Relaxed structures: amorphous Mo60B40

A learned potential made each cell by melting and quenching, and DFT then relaxed it at 0 K.

A cell of the glass, with its volume free (40 B and 60 Mo atoms), relaxed in r2SCAN:
100
Lattice="10.6102 0 0 0 10.6102 0 0 0 10.6102" pbc="T T T"
Mo 4.581 0.016 0.027
Mo 1.626 9.506 0.061
B 10.213 8.446 0.26
Mo 9.497 10.447 0.38
B 10.302 5.258 0.535
Mo 1.973 5.091 0.658
B 5.763 1.817 0.823
B 9.884 6.934 0.93
Mo 8.757 3.514 1.014
Mo 3.646 2.553 1.148
Mo 0.82 2.109 1.155
Mo 7.15 10.607 1.289
B 4.317 4.637 1.486
Mo 3.094 7.861 1.451
Mo 8.039 7.999 1.678
Mo 6.487 5.256 2.024
B 6.75 2.674 2.097
Mo 2.657 0.039 2.239
B 0.222 0.15 2.419
Mo 0.252 8.502 2.439
Mo 5.29 8.753 2.487
Mo 10.006 5.646 2.677
B 8.934 9.835 2.695
Mo 5.097 0.932 2.771
Mo 8.924 1.49 2.817
B 10.341 3.334 2.943
Mo 2.158 3.844 2.951
B 7.999 6.118 3.3
Mo 1.838 6.463 3.378
B 6.622 7.153 3.362
Mo 4.457 6.31 3.525
Mo 4.966 3.634 3.621
B 3.339 1.944 3.805
B 6.765 1.994 3.844
Mo 8.134 3.836 3.757
B 1.305 10.008 3.817
Mo 1.061 1.701 3.919
Mo 7.087 10.254 4.146
Mo 3.134 8.635 4.238
Mo 8.697 7.984 4.263
B 4.908 9.951 4.547
B 3.132 4.865 4.624
B 9.761 2.523 4.659
Mo 9.936 10.443 4.667
B 10.549 6.607 4.801
Mo 0.408 4.373 4.939
B 9.076 5.692 4.873
Mo 6.823 5.582 5.115
B 6.448 3.369 5.347
Mo 2.606 0.247 5.52
Mo 5.13 1.559 5.459
Mo 5.925 7.841 5.519
Mo 0.704 8.488 5.458
Mo 7.983 1.721 5.718
Mo 2.649 3.085 5.964
Mo 2.577 6.516 5.993
Mo 4.645 4.799 6.368
Mo 0.045 1.902 6.655
Mo 8.865 4.165 6.746
Mo 8.531 7.18 6.679
Mo 8.263 9.839 6.718
B 2.699 8.695 6.779
Mo 5.119 9.79 6.801
B 3.831 1.109 7.137
B 0.75 4.018 7.123
B 6.635 0.83 7.225
Mo 0.224 6.134 7.219
B 2.142 1.382 7.453
Mo 6.352 3.14 7.662
B 6.661 8.246 7.818
Mo 0.437 9.129 7.865
Mo 4.322 7.395 7.974
B 1.997 7.442 8.064
B 1.649 2.952 8.16
Mo 6.675 5.952 8.207
B 5.168 0.761 8.378
Mo 2.555 5.091 8.483
B 8.985 5.711 8.48
Mo 3.001 10.181 8.525
B 9.384 10.359 8.648
Mo 8.414 1.843 8.719
B 4.761 4.682 8.726
Mo 3.814 2.472 8.832
B 8.049 4.18 8.938
Mo 0.654 1.077 9.133
Mo 8.751 8.115 9.14
Mo 7.076 10.234 9.132
Mo 10.455 3.976 9.3
B 6.01 1.618 9.703
Mo 0.503 6.821 9.709
B 2.681 7.209 9.756
B 2.021 3.171 10.011
B 3.858 8.526 9.96
Mo 6.132 8.245 10.228
Mo 6.122 3.749 10.35
B 3.799 4.2 10.264
B 9.761 2.053 10.417
B 2.505 1.055 10.538
Mo 4.61 6.231 10.511
Mo 8.18 5.813 10.561

A cell of the glass, with its volume free (40 B and 60 Mo atoms), relaxed in r2SCAN:
100
Lattice="10.5941 0 0 0 10.5941 0 0 0 10.5941" pbc="T T T"
Mo 5.827 7.077 0.012
Mo 6.35 1.965 0.447
B 3.743 6.033 0.38
Mo 3.598 1.401 0.504
B 2.596 3.294 0.617
B 8.305 1.141 0.845
Mo 10.127 6.191 0.856
B 2.731 9.97 0.939
Mo 8.595 3.72 1.2
B 6.459 4.287 1.231
Mo 0.757 8.742 1.252
Mo 7.065 9.601 1.27
B 3.087 4.743 1.395
B 9.052 8.377 1.684
B 9.624 1.682 1.8
Mo 0.719 3.864 1.871
Mo 7.75 6.377 1.953
B 5.414 0.586 2.066
Mo 1.036 0.851 2.112
Mo 1.978 6.587 2.127
Mo 4.195 8.586 2.185
Mo 4.957 5.691 2.29
B 6.21 7.865 2.291
B 2.615 2.459 2.421
Mo 4.836 2.968 2.431
Mo 7.372 1.59 2.963
Mo 3.396 0.288 3.139
B 9.401 5.076 3.089
Mo 9.388 10.164 3.061
B 7.851 8.315 3.153
Mo 9.972 7.311 3.465
Mo 7.075 4.398 3.615
Mo 2.729 4.539 3.621
B 1.459 2.596 3.717
B 3.616 6.793 3.671
Mo 9.721 2.908 3.812
B 5.271 1.274 3.861
B 0.406 5.051 3.92
Mo 1.434 9.005 3.883
Mo 6.289 9.819 3.926
Mo 6.033 7.082 4.33
B 8.077 6.304 4.405
Mo 3.539 2.479 4.826
Mo 0.888 0.855 4.934
B 7.689 2.699 4.866
Mo 1.767 6.581 5.024
Mo 3.918 8.559 4.995
B 4.474 0.263 5.154
B 10.182 9.549 5.215
B 2.795 10.393 5.321
Mo 8.664 0.637 5.486
Mo 4.249 5.518 5.575
B 10.557 7.888 5.552
Mo 8.223 8.353 5.567
B 6.6 3.763 5.704
Mo 9.746 5.701 5.741
Mo 6.149 1.533 5.93
B 10.078 2.208 5.894
Mo 1.046 3.677 6.019
B 5.978 8.951 6.015
B 5.185 7.366 6.564
B 3.089 3.849 6.723
Mo 7.1 5.791 6.654
B 3.271 7.32 6.726
Mo 1.541 9.03 6.724
Mo 8.497 3.264 6.889
Mo 2.873 1.317 6.952
B 7.111 10.229 7.043
B 10.382 7.288 7.209
Mo 5.16 3.632 7.333
Mo 4.149 9.676 7.385
B 8.018 1.119 7.583
Mo 1.726 5.806 7.565
Mo 0.275 1.353 7.727
B 8.599 7.352 7.725
Mo 9.432 9.602 7.704
Mo 6.568 8.332 8.092
B 2.8 7.971 8.311
Mo 4.317 6.048 8.423
Mo 5.75 1.546 8.552
B 0.364 3.655 8.621
Mo 9.578 5.515 8.61
Mo 2.721 2.972 8.826
B 3.756 0.783 8.924
B 7.466 6.455 8.864
B 4.508 8.182 9.035
Mo 0.577 7.891 9.202
Mo 6.921 4.318 9.274
Mo 7.624 0.001 9.443
Mo 8.815 2.471 9.386
Mo 1.865 10.378 9.386
Mo 1.736 5.181 10.131
Mo 8.62 8.004 10.098
B 10.277 4.159 10.282
Mo 4.928 9.925 10.266
Mo 0.755 2.237 10.423
Mo 4.607 4.084 10.414
B 8.049 5.833 10.409
Mo 2.919 7.933 10.517
Mo 9.916 10.418 10.525

A cell of the glass, with its volume free (40 B and 60 Mo atoms), relaxed in r2SCAN:
100
Lattice="10.5915 0 0 0 10.5915 0 0 0 10.5915" pbc="T T T"
Mo 1.901 3.533 0.108
Mo 8.846 7.066 0.128
Mo 9.493 9.79 0.205
B 5.022 6.686 0.449
B 10.18 3.785 0.552
Mo 8.968 1.853 0.838
B 4.109 3.158 0.834
B 1.976 7.339 0.841
Mo 2.64 9.564 1.037
B 0.371 8.314 1.12
Mo 6.995 10.497 1.148
Mo 3.338 5.379 1.443
B 7.314 5.648 1.446
Mo 0.303 5.863 1.449
B 6.899 2.122 1.501
Mo 6.689 7.887 1.464
B 2.379 1.302 1.553
Mo 4.828 1.159 1.812
B 5.516 6.12 2.003
B 4.874 9.505 1.963
Mo 5.871 3.983 2.056
B 8.728 6.402 2.25
B 8.837 0.114 2.304
Mo 0.679 2.849 2.365
Mo 0.495 0.101 2.626
Mo 8.778 4.174 2.662
Mo 9.187 8.531 2.774
B 9.428 1.618 2.939
Mo 4.056 7.689 2.863
Mo 1.428 7.944 3.018
Mo 3.343 2.846 3.141
Mo 7.291 1.956 3.529
Mo 7.101 6.489 3.741
Mo 6.186 9.857 3.72
Mo 3.268 10.325 3.671
Mo 1.884 5.316 3.756
B 6.882 4.236 4.035
B 5.104 1.293 4.075
B 10.499 4.192 4.147
Mo 4.721 5.333 4.062
B 1.759 1.394 4.266
Mo 9.943 6.434 4.29
B 1.412 3.248 4.456
Mo 8.685 10.509 4.609
B 2.76 8.403 4.798
B 7.641 8.392 4.795
Mo 10.272 1.89 4.929
B 3.233 6.645 5.132
B 1.405 7.13 5.125
Mo 0.642 9.341 5.157
B 6.393 0.968 5.402
Mo 4.966 8.23 5.418
Mo 5.64 3.187 5.52
Mo 8.563 4.448 5.474
B 6.441 5.255 5.555
Mo 3.72 1.247 5.838
Mo 3.079 3.925 5.777
B 1.686 2.079 5.948
B 3.101 9.702 5.919
B 9.091 8.565 5.995
B 1.901 5.817 6.134
Mo 7.511 6.911 6.547
Mo 0.361 3.979 6.568
Mo 7.078 9.756 6.571
Mo 8.173 2.048 6.655
Mo 4.686 5.92 6.947
Mo 10.396 6.617 6.957
B 0.431 1.812 7.09
Mo 2.432 7.856 7.064
Mo 9.751 10.584 7.262
B 0.367 8.755 7.414
B 5.675 7.937 7.506
Mo 1.777 0.016 7.647
B 4.367 3.71 7.596
Mo 5.697 1.638 7.71
Mo 6.674 4.361 7.794
Mo 4.482 9.869 7.825
B 8.93 4.042 7.93
Mo 2.391 2.56 8.149
Mo 2.323 5.208 8.231
B 8.483 5.875 8.424
Mo 8.844 8.328 8.425
B 6.567 8.936 8.593
B 7.887 2.647 8.819
Mo 10.142 2.405 9.006
Mo 7.779 0.363 9.055
Mo 10.513 5.173 9.303
Mo 6.439 6.776 9.292
B 2.767 9.549 9.36
Mo 3.505 7.253 9.536
Mo 0.838 8.124 9.534
B 5.591 0.491 9.63
Mo 4.636 4.585 9.697
Mo 3.557 1.225 9.99
B 7.419 8.822 10.128
Mo 6.178 2.499 10.215
Mo 1.026 0.566 10.313
Mo 8.117 4.403 10.288
B 1.806 5.929 10.365
Mo 5.002 9.107 10.375

A cell of the glass, with its volume free (40 B and 60 Mo atoms), relaxed in r2SCAN:
100
Lattice="10.6215 0 0 0 10.6215 0 0 0 10.6215" pbc="T T T"
Mo 8.897 10.165 0.037
B 10.387 8.524 0.418
Mo 6.105 9.876 0.448
Mo 7.501 7.371 0.496
Mo 1.835 7.697 0.616
Mo 3.466 4.977 0.683
B 5.608 3.589 0.886
B 0.777 2.064 1.148
Mo 4.578 7.833 1.086
B 7.754 1.071 1.294
Mo 10.432 4.094 1.398
Mo 3.042 2.375 1.561
B 8.41 5.461 1.631
B 1.339 5.752 1.552
Mo 3.346 10.269 1.666
Mo 6.088 5.629 1.779
Mo 5.61 1.415 2.137
Mo 7.71 3.245 2.093
B 1.39 0.802 2.188
Mo 9.763 7.117 2.382
Mo 0.299 9.502 2.382
Mo 9.686 1.395 2.46
B 2.238 4.368 2.531
B 2.341 8.517 2.681
B 5.5 9.767 2.657
Mo 8.002 9.864 2.698
Mo 3.132 6.413 2.974
Mo 6.655 7.795 2.991
Mo 4.749 3.981 3.078
Mo 1.221 2.629 3.494
B 9.703 3.521 3.499
B 4.461 0.178 3.72
Mo 0.536 5.434 3.743
B 6.334 2.507 3.895
Mo 7.985 5.367 4.04
Mo 4.168 8.613 4.045
B 9.463 8.642 4.047
Mo 2.212 10.501 4.21
B 9.522 6.969 4.63
Mo 1.124 8.006 4.602
Mo 6.703 0.391 4.725
Mo 9.897 0.035 4.948
Mo 4.168 2.1 4.85
Mo 5.306 6.054 4.865
Mo 8.222 2.8 5.006
B 6.049 3.768 5.043
Mo 2.805 4.79 4.963
B 2.161 2.795 5.398
B 3.201 7.047 5.369
Mo 6.953 8.29 5.594
Mo 0.187 3.726 5.868
B 8.591 6.369 5.993
B 8.821 4.61 6.125
Mo 4.71 10.328 6.084
B 4.697 4.148 6.176
B 4.733 7.954 6.151
B 8.217 10.032 6.295
B 9.88 1.824 6.368
Mo 9.586 8.304 6.43
Mo 1.528 1.106 6.472
B 8.216 1.117 6.457
B 0.731 9.63 6.549
Mo 1.326 6.285 6.744
Mo 6.808 4.966 6.826
Mo 2.748 8.817 6.833
Mo 5.935 2.268 7.03
B 5.888 6.97 7.026
Mo 2.787 3.513 7.388
Mo 3.873 6.143 7.37
Mo 8.637 2.938 7.901
Mo 9.659 5.56 7.877
Mo 9.931 0.371 8.013
B 0.654 4.039 8.001
B 4.943 4.168 7.989
Mo 6.952 10.599 8.07
Mo 3.597 0.789 8.171
B 1.477 10.288 8.199
Mo 7.736 7.193 8.255
Mo 5.169 8.473 8.489
B 8.795 9.197 8.479
B 2.434 7.411 8.602
B 6.485 3.67 8.719
Mo 0.399 8.345 8.765
B 3.628 4.769 9.091
Mo 1.546 5.506 9.426
B 10.209 4.065 9.518
B 7.337 8.928 9.501
Mo 5.659 5.706 9.578
Mo 1.518 2.682 9.713
Mo 4.415 2.829 9.737
B 3.641 6.843 9.748
Mo 3.116 9.4 9.674
B 9.062 8.165 9.864
Mo 6.764 1.828 10.018
Mo 7.958 4.53 10.207
B 2.983 1.041 10.315
Mo 9.436 2.081 10.412
Mo 9.932 6.296 10.511
Mo 0.908 0.09 10.617
B 4.626 0.729 10.562

A cell of the glass, with its volume free (40 B and 60 Mo atoms), relaxed in r2SCAN:
100
Lattice="10.6149 0 0 0 10.6149 0 0 0 10.6149" pbc="T T T"
Mo 5.811 1.504 0.163
B 4.369 4.413 0.228
Mo 6.46 5.459 0.327
B 9.609 4.081 0.558
Mo 4.637 9.459 0.637
B 9.329 2.324 0.683
Mo 1.977 0.41 0.936
B 8.013 0.95 0.859
Mo 0.897 2.867 0.937
B 2.751 4.887 0.863
Mo 8.139 7.703 0.907
Mo 0.239 8.815 1.032
B 8.469 5.23 1.11
Mo 3.529 2.677 1.151
B 5.538 3.543 1.168
B 8.636 9.842 1.163
B 2.472 9.046 1.634
Mo 7.592 3.111 1.673
Mo 10.549 5.867 1.696
B 4.433 0.667 1.842
Mo 5.561 7.477 2.061
Mo 2.492 6.983 2.308
Mo 9.665 0.807 2.402
Mo 6.75 10.596 2.448
Mo 4.564 5.073 2.52
Mo 1.942 4.249 2.896
Mo 5.474 2.262 3.134
Mo 9.833 3.537 3.136
B 7.375 7.751 3.096
B 0.563 7.649 3.169
Mo 8.239 5.756 3.28
Mo 9.21 8.842 3.312
Mo 3.926 9.422 3.322
Mo 2.841 1.422 3.4
B 0.675 1.755 3.621
B 7.92 1.799 3.575
Mo 1.307 9.815 3.553
B 4.197 7.195 3.891
B 8.285 0.123 4.115
B 5.252 4.034 4.575
B 4.733 0.412 4.714
Mo 10.566 5.972 4.686
Mo 6.181 6.135 4.663
Mo 6.616 9.042 4.673
Mo 7.436 3.614 4.778
B 0.16 8.245 4.805
Mo 3.437 5.294 4.898
Mo 1.265 3.405 5.129
B 1.313 1.07 5.184
Mo 9.66 1.597 5.25
Mo 2.255 7.772 5.166
Mo 6.751 1.047 5.431
Mo 3.871 2.46 5.485
B 9.665 3.93 5.501
Mo 8.897 7.876 5.848
B 8.504 10.19 5.836
B 1.679 5.644 6.115
Mo 4.641 7.91 6.146
Mo 3.029 10.383 6.176
Mo 0.183 9.962 6.303
B 5.196 10.159 6.265
B 6.858 7.258 6.393
Mo 8.154 5.307 6.718
B 8.906 3.087 6.844
B 7.122 2.826 6.921
B 2.693 4.056 6.887
Mo 5.229 4.152 6.918
Mo 0.533 7.275 7.306
B 2.574 8.477 7.345
Mo 1.603 1.967 7.352
Mo 0.334 4.603 7.437
Mo 6.952 9.262 7.39
B 3.715 2.519 7.71
Mo 8.368 1.043 7.825
Mo 5.584 1.204 7.819
Mo 3.159 6.198 7.76
B 8.068 7.257 7.802
B 10.495 0.871 8.19
Mo 5.999 6.496 8.292
Mo 4.547 9.068 8.536
Mo 1.358 9.953 8.695
Mo 9.351 8.893 8.767
Mo 7.044 3.603 8.983
B 4.786 2.934 9.099
Mo 9.995 2.998 9.15
B 4.885 4.732 9.173
Mo 2.661 3.806 9.306
B 7.46 7.8 9.325
Mo 3.41 0.978 9.386
Mo 8.85 5.723 9.45
B 0.518 7.92 9.445
B 1.176 1.585 9.563
B 8.02 1.806 9.957
Mo 1.141 5.883 9.984
Mo 7.147 10.053 10.029
Mo 2.525 8.36 10.098
Mo 9.909 0.454 10.296
B 6.028 7.832 10.315
Mo 4.044 6.503 10.438
B 9.996 7.216 10.489

A cell of the glass, with its volume free (40 B and 60 Mo atoms), relaxed in r2SCAN:
100
Lattice="10.6209 0 0 0 10.6209 0 0 0 10.6209" pbc="T T T"
B 3.641 3.989 0.14
Mo 6.955 4.363 0.137
Mo 6.94 6.905 0.304
B 6.399 0.775 0.491
Mo 7.115 9.318 0.547
Mo 2.658 7.488 0.726
B 4.928 7.837 0.666
Mo 0.39 1.315 0.784
B 2.94 5.243 1.014
B 2.761 0.984 1.143
Mo 4.878 2.22 1.104
B 9.092 4.267 1.122
Mo 4.381 9.987 1.092
Mo 0.539 5.604 1.277
Mo 7.963 2.166 1.432
B 8.785 5.933 1.577
Mo 9.889 8.2 1.592
Mo 2.288 3.203 1.756
Mo 1.534 9.809 1.94
B 5.932 3.831 2.017
Mo 4.976 6.062 2.216
B 5.61 8.308 2.203
B 1.341 7.453 2.583
Mo 6.291 0.171 2.706
B 8.166 9.378 2.709
Mo 9.607 0.376 2.76
B 1.143 1.409 2.942
Mo 10.345 3.477 2.92
Mo 7.576 7.276 2.865
Mo 7.676 4.581 3.038
B 6.372 2.507 3.085
Mo 2.445 5.593 3.192
Mo 3.5 0.982 3.307
Mo 3.485 8.488 3.386
B 0.498 8.607 3.49
Mo 4.546 3.789 3.718
Mo 10.056 6.245 3.653
B 6.157 5.753 4.151
B 0.004 1.657 4.305
Mo 1.888 2.906 4.511
Mo 5.887 8.087 4.546
Mo 9.312 8.652 4.621
Mo 8.406 2.29 4.678
B 9.044 4.444 4.724
B 4.805 10.143 4.717
Mo 1.324 10.379 4.668
Mo 7.501 10.392 4.875
Mo 5.746 1.623 5.02
B 9.752 0.392 5.104
Mo 1.545 7.435 5.06
B 2.47 5.11 5.332
B 3.878 2.612 5.395
Mo 4.5 6.033 5.621
Mo 7.766 6.179 5.662
Mo 0.319 4.899 5.757
Mo 3.387 0.684 6.241
B 7.619 8.449 6.203
Mo 3.664 8.532 6.167
Mo 5.772 3.738 6.437
Mo 0.22 1.947 6.526
Mo 5.861 9.882 6.836
B 5.918 7.592 6.901
Mo 2.709 3.581 7.044
Mo 8.67 3.714 6.978
Mo 10.045 7.566 6.954
Mo 8.899 10.353 7.083
Mo 1.321 9.46 7.285
Mo 2.176 6.335 7.396
Mo 6.895 1.558 7.698
B 0.378 4.019 7.715
B 4.187 5.142 7.765
B 8.735 5.909 7.803
B 4.351 6.887 7.792
B 3.555 9.824 8.034
B 9.085 1.787 8.094
B 0.05 5.696 8.058
Mo 6.398 5.753 8.146
B 2.57 0.645 8.225
Mo 7.809 8.129 8.435
B 1.158 2.775 8.457
B 2.944 8.146 8.507
B 7.002 3.554 8.586
B 9.989 9.232 8.694
B 6.863 10.105 8.807
Mo 0.314 0.738 8.861
B 8.255 4.627 8.904
Mo 4.836 3.336 9.011
Mo 5.114 8.505 9.138
Mo 4.916 0.579 9.308
Mo 0.841 7.612 9.486
Mo 1.623 4.753 9.632
Mo 9.926 3.301 9.765
Mo 8.506 0.534 9.875
Mo 2.612 2.164 9.863
B 6.662 2.183 9.988
Mo 4.409 5.965 9.993
Mo 9.363 6.125 9.977
Mo 2.331 9.972 10.037
B 9.269 8.488 10.135
B 0.024 9.637 10.48
